Relaxed crystal structures

MoNi4 (I4/m), relaxed in PBE:
{"group": "I4/m", "cell": {"a": 5.733, "c": 3.559}, "sites": [["Mo", "2a", 0, 0, 0], ["Ni", "8h", 0.1994, 0.4003, 0]]}

MoNi8 (I4/mmm), relaxed in PBE:
{"group": "I4/mmm", "cell": {"a": 7.545, "c": 3.575}, "sites": [["Mo", "2a", 0, 0, 0], ["Ni", "8h", 0.3331, 0.3331, 0], ["Ni", "8i", 0.3338, 0, 0]]}

Mo2Ni3Si (P63/mmc), relaxed in PBE:
{"group": "P6_3/mmc", "cell": {"a": 4.751, "c": 7.541}, "sites": [["Mo", "4f", "1/3", "2/3", 0.0648], ["Si", "2a", 0, 0, 0], ["Ni", "6h", 0.8305, 0.661, 0.25]]}

MoNi4Pd4 (I4/mmm), relaxed in PBE:
{"group": "I4/mmm", "cell": {"a": 8.042, "c": 3.725}, "sites": [["Mo", "2a", 0, 0, 0], ["Ni", "8h", 0.3415, 0.3415, 0], ["Pd", "8i", 0.3234, 0, 0]]}

MoNi4Pd4 (I4/mmm), relaxed in PBE:
{"group": "I4/mmm", "cell": {"a": 7.957, "c": 3.807}, "sites": [["Mo", "2a", 0, 0, 0], ["Pd", "8h", 0.3331, 0.3331, 0], ["Ni", "8i", 0.338, 0, 0]]}

MoNi4Rh4 (I4/mmm), relaxed in PBE:
{"group": "I4/mmm", "cell": {"a": 7.865, "c": 3.731}, "sites": [["Mo", "2a", 0, 0, 0], ["Ni", "8h", 0.3363, 0.3363, 0], ["Rh", "8i", 0.3258, 0, 0]]}

MoNi7 (Fm-3m), relaxed in PBE:
{"group": "Fm-3m", "cell": {"a": 7.157}, "sites": [["Mo", "4a", 0, 0, 0], ["Ni", "4b", 0.5, 0.5, 0.5], ["Ni", "24d", 0, 0.25, 0.25]]}

MoNi8 (P-31m), relaxed in PBE:
{"group": "P-31m", "cell": {"a": 4.375, "c": 6.152}, "sites": [["Mo", "1a", 0, 0, 0], ["Ni", "2c", "1/3", "2/3", 0], ["Ni", "6k", 0.3324, 0, 0.3337]]}

MoNi9 (P-1), relaxed in PBE:
{"group": "P-1", "cell": {"a": 4.373, "b": 5.053, "c": 5.599, "alpha": 76.88, "beta": 82.9, "gamma": 107}, "sites": [["Mo", "1a", 0, 0, 0], ["Ni", "2i", 0.7999, 0.1009, 0.4006], ["Ni", "2i", 0.5988, 0.2022, 0.8008], ["Ni", "2i", 0.4016, 0.3004, 0.2018], ["Ni", "2i", 0.1982, 0.3996, 0.5973], ["Ni", "1c", 0, 0.5, 0]]}

MoNi6Rh2 (P-31m), relaxed in PBE:
{"group": "P-31m", "cell": {"a": 4.54, "c": 6.197}, "sites": [["Mo", "1a", 0, 0, 0], ["Rh", "2c", "1/3", "2/3", 0], ["Ni", "6k", 0.3272, 0, 0.3394]]}

MoNi6Rh2 (Immm), relaxed in PBE:
{"group": "Immm", "cell": {"a": 7.842, "b": 7.687, "c": 3.616}, "sites": [["Mo", "2a", 0, 0, 0], ["Rh", "4e", 0.3286, 0, 0], ["Ni", "4g", 0, 0.3304, 0], ["Ni", "8n", 0.3377, 0.3335, 0]]}
